Relaxed structures: YRuSn3

Films of YRuSn3 with (100) faces were cut to different thicknesses. Each has the bulk's composition, and bare surfaces. Indices refer to the conventional cell of the ordered crystal (I4mm). The in-plane lattice was held at the bulk's, and all atoms relaxed.

YRuSn3 (I4mm), relaxed in PBEsol (VASP):
{"group": "I4mm", "cell": {"a": 4.668, "c": 10.921}, "sites": [["Ru", "2a", 0, 0, 0.6626], ["Sn", "2a", 0, 0, 0.436], ["Sn", "4b", 0, 0.5, 0.2569], ["Y", "2a", 0, 0, 0.9964]]}

YRuSn3 (I4mm), relaxed in mBEEF (VASP):
{"group": "I4mm", "cell": {"a": 4.668, "c": 10.963}, "sites": [["Ru", "2a", 0, 0, 0.6618], ["Sn", "2a", 0, 0, 0.4357], ["Sn", "4b", 0, 0.5, 0.2565], ["Y", "2a", 0, 0, 0.9985]]}

The (100) surface of YRuSn3 (I4mm), 4.7 Å film, relaxed in r2SCAN (VASP) (doubtful: the cells may differ in a second way, such as a distortion that only some of them made, so their differences needn't come from the stated change):
10
Lattice="11.0386 0 0 0 4.6955 0 0 0 15.3338" pbc="T T F"
Sn 8.444 0 5.658
Sn 10.477 2.348 5.986
Sn 2.818 0 6.913
Y 5.446 2.348 7.155
Ru 1.613 2.348 7.398
Ru 7.132 0 7.936
Y 10.966 0 8.179
Sn 8.338 2.348 8.42
Sn 4.957 0 9.347
Sn 2.925 2.348 9.676

The (100) surface of YRuSn3 (I4mm), 4.7 Å film, relaxed in PBEsol (VASP) (doubtful: the cells may differ in a second way, such as a distortion that only some of them made, so their differences needn't come from the stated change):
10
Lattice="10.9203 0 0 0 4.6676 0 0 0 15.3338" pbc="T T F"
Sn 8.361 0 5.634
Sn 10.364 2.334 5.986
Sn 2.799 0 6.964
Y 5.377 2.334 7.166
Ru 1.589 2.334 7.433
Ru 7.049 0 7.9
Y 10.837 0 8.168
Sn 8.26 2.334 8.37
Sn 4.903 0 9.348
Sn 2.901 2.334 9.7

The (100) surface of YRuSn3 (I4mm), 7.0 Å film, relaxed in r2SCAN (VASP) (doubtful: the cell's symmetry or starting geometry may have kept it from a lower structure):
15
Lattice="11.0386 0 0 0 4.6955 0 0 0 17.6675" pbc="T T F"
Sn 2.942 0 6.26
Sn 8.317 0 6.401
Sn 10.303 2.348 6.414
Ru 1.834 2.348 6.473
Y 5.545 2.348 7.024
Sn 4.665 0 8.834
Ru 7.241 0 8.834
Y 10.97 0 8.834
Sn 2.671 2.348 8.834
Sn 8.486 2.348 8.834
Y 5.545 2.348 10.644
Ru 1.834 2.348 11.195
Sn 8.317 0 11.266
Sn 10.303 2.348 11.253
Sn 2.942 0 11.408

The (100) surface of YRuSn3 (I4mm), 7.0 Å film, relaxed in PBEsol (VASP) (doubtful: the cell's symmetry or starting geometry may have kept it from a lower structure):
15
Lattice="10.9203 0 0 0 4.6676 0 0 0 17.6675" pbc="T T F"
Sn 2.904 0 6.285
Sn 8.213 0 6.407
Sn 10.183 2.334 6.415
Ru 1.815 2.334 6.476
Y 5.526 2.334 7.054
Sn 4.597 0 8.834
Ru 7.159 0 8.834
Y 10.846 0 8.834
Sn 2.64 2.334 8.834
Sn 8.405 2.334 8.834
Y 5.526 2.334 10.614
Ru 1.815 2.334 11.191
Sn 8.213 0 11.261
Sn 10.183 2.334 11.253
Sn 2.904 0 11.382

The (100) surface of YRuSn3 (I4mm), 7.0 Å film, relaxed in mBEEF (VASP) (doubtful: the cell's symmetry or starting geometry may have kept it from a lower structure):
15
Lattice="10.9602 0 0 0 4.6685 0 0 0 17.6675" pbc="T T F"
Sn 2.92 0 6.338
Sn 8.23 0 6.394
Sn 10.221 2.334 6.445
Ru 1.818 2.334 6.485
Y 5.551 2.334 7.02
Sn 4.631 0 8.834
Ru 7.181 0 8.834
Y 10.908 0 8.834
Sn 2.658 2.334 8.834
Sn 8.408 2.334 8.834
Y 5.551 2.334 10.648
Ru 1.818 2.334 11.183
Sn 10.221 2.334 11.223
Sn 2.92 0 11.33
Sn 8.23 0 11.274

The (100) surface of YRuSn3 (I4mm), 9.3 Å film, relaxed in r2SCAN (VASP) (doubtful: the cells may differ in a second way, such as a distortion that only some of them made, so their differences needn't come from the stated change):
20
Lattice="11.0386 0 0 0 4.6955 0 0 0 20.0013" pbc="T T F"
Sn 8.455 0 5.954
Sn 10.475 2.348 5.975
Sn 2.946 0 6.616
Ru 1.807 2.348 6.93
Y 5.25 2.348 7.401
Sn 8.41 2.348 8.235
Y 0.06 0 8.338
Ru 7.175 0 8.281
Sn 2.675 2.348 9.33
Sn 4.826 0 9.454
Sn 10.345 2.348 10.548
Sn 8.194 0 10.671
Ru 1.656 2.348 11.72
Y 5.579 2.348 11.663
Sn 2.891 0 11.766
Y 10.769 0 12.6
Ru 7.326 0 13.072
Sn 8.465 2.348 13.386
Sn 4.955 0 14.026
Sn 2.936 2.348 14.047

The (100) surface of YRuSn3 (I4mm), 9.3 Å film, relaxed in PBEsol (VASP) (doubtful: the cells may differ in a second way, such as a distortion that only some of them made, so their differences needn't come from the stated change):
20
Lattice="10.9203 0 0 0 4.6676 0 0 0 20.0013" pbc="T T F"
Sn 8.368 0 5.915
Sn 10.371 2.334 5.972
Sn 2.931 0 6.705
Ru 1.782 2.334 7.005
Y 5.183 2.334 7.451
Ru 7.079 0 8.227
Sn 8.316 2.334 8.19
Y 0.056 0 8.326
Sn 2.65 2.334 9.399
Sn 4.784 0 9.498
Sn 10.244 2.334 10.503
Sn 8.11 0 10.602
Y 5.516 2.334 11.676
Sn 2.856 0 11.811
Ru 1.619 2.334 11.775
Y 10.643 0 12.551
Ru 7.242 0 12.997
Sn 8.391 2.334 13.296
Sn 4.911 0 14.029
Sn 2.908 2.334 14.086
